Relaxed surfaces of Hf3N3C2Sc2 (I4/mmm)

Miller indices refer to the conventional cell with roughly a = 3.2 Å, c = 22.8 Å. A slab's termination, or an adsorbate's site, needn't be the most stable one. Unless it was free, the lattice is the bulk crystal's, which may come from another functional.

A (001) slab (2 C, 3 Hf, 3 N and 2 Sc atoms), relaxed in r2SCAN:
10
Lattice="3.2304 0 0 0 3.2304 0 0 0 24.2191" pbc="T T F"
Sc 0 0 7.57
N 1.615 1.615 7.578
C 0 0 9.816
Hf 1.615 1.615 9.78
Hf 0 0 12.11
N 1.615 1.615 12.11
C 0 0 14.403
Hf 1.615 1.615 14.439
Sc 0 0 16.649
N 1.615 1.615 16.641

A (001) slab with H added as an adsorbate (8 C, 1 H, 12 Hf, 12 N and 8 Sc atoms), relaxed in r2SCAN with the first 24 atoms held:
41
Lattice="6.4607 0 0 0 6.4607 0 0 0 24.2191" pbc="T T F"
Sc 0 0 6.32
Sc 3.23 0 6.32
N 1.615 1.615 6.328
N 4.846 1.615 6.328
Sc 0 3.23 6.32
Sc 3.23 3.23 6.32
N 1.615 4.846 6.328
N 4.846 4.846 6.328
Hf 1.615 1.615 8.53
Hf 4.846 1.615 8.53
Hf 1.615 4.846 8.53
Hf 4.846 4.846 8.53
C 0 0 8.566
C 3.23 0 8.566
C 0 3.23 8.566
C 3.23 3.23 8.566
Hf 0 0 10.86
Hf 3.23 0 10.86
N 1.615 1.615 10.86
N 4.846 1.615 10.86
Hf 0 3.23 10.86
Hf 3.23 3.23 10.86
N 1.615 4.846 10.86
N 4.846 4.846 10.86
Hf 1.615 1.615 13.126
Hf 4.846 4.846 13.134
C 0.005 0.005 13.162
C 3.226 0.005 13.162
Hf 4.846 1.615 13.18
C 0.005 3.226 13.163
C 3.226 3.226 13.163
Hf 1.615 4.845 13.18
N 4.846 1.616 15.412
Sc 3.275 3.274 15.369
Sc 6.416 3.274 15.369
N 1.615 4.846 15.412
N 4.846 4.847 15.415
Sc 3.275 6.415 15.369
Sc 6.416 6.415 15.369
N 1.615 1.616 15.539
H 1.615 1.608 16.569

A (001) slab with H added as an adsorbate (8 C, 1 H, 12 Hf, 12 N and 8 Sc atoms), relaxed in r2SCAN with the first 24 atoms held:
41
Lattice="6.4607 0 0 0 6.4607 0 0 0 24.2191" pbc="T T F"
Sc 0 0 6.32
Sc 3.23 0 6.32
N 1.615 1.615 6.328
N 4.846 1.615 6.328
Sc 0 3.23 6.32
Sc 3.23 3.23 6.32
N 1.615 4.846 6.328
N 4.846 4.846 6.328
Hf 1.615 1.615 8.53
Hf 4.846 1.615 8.53
Hf 1.615 4.846 8.53
Hf 4.846 4.846 8.53
C 0 0 8.566
C 3.23 0 8.566
C 0 3.23 8.566
C 3.23 3.23 8.566
Hf 0 0 10.86
Hf 3.23 0 10.86
N 1.615 1.615 10.86
N 4.846 1.615 10.86
Hf 0 3.23 10.86
Hf 3.23 3.23 10.86
N 1.615 4.846 10.86
N 4.846 4.846 10.86
C 0 0 13.12
C 3.23 3.23 13.138
C 3.23 0 13.163
Hf 1.606 1.606 13.234
Hf 4.855 1.606 13.234
C 0 3.23 13.163
Hf 1.606 4.855 13.234
Hf 4.855 4.855 13.234
N 1.636 1.636 15.364
N 4.824 1.636 15.364
Sc 3.23 3.23 15.428
N 1.636 4.824 15.364
N 4.824 4.824 15.364
Sc 3.23 0 15.464
Sc 0 3.23 15.464
Sc 0 0 15.651
H 0 0 17.536
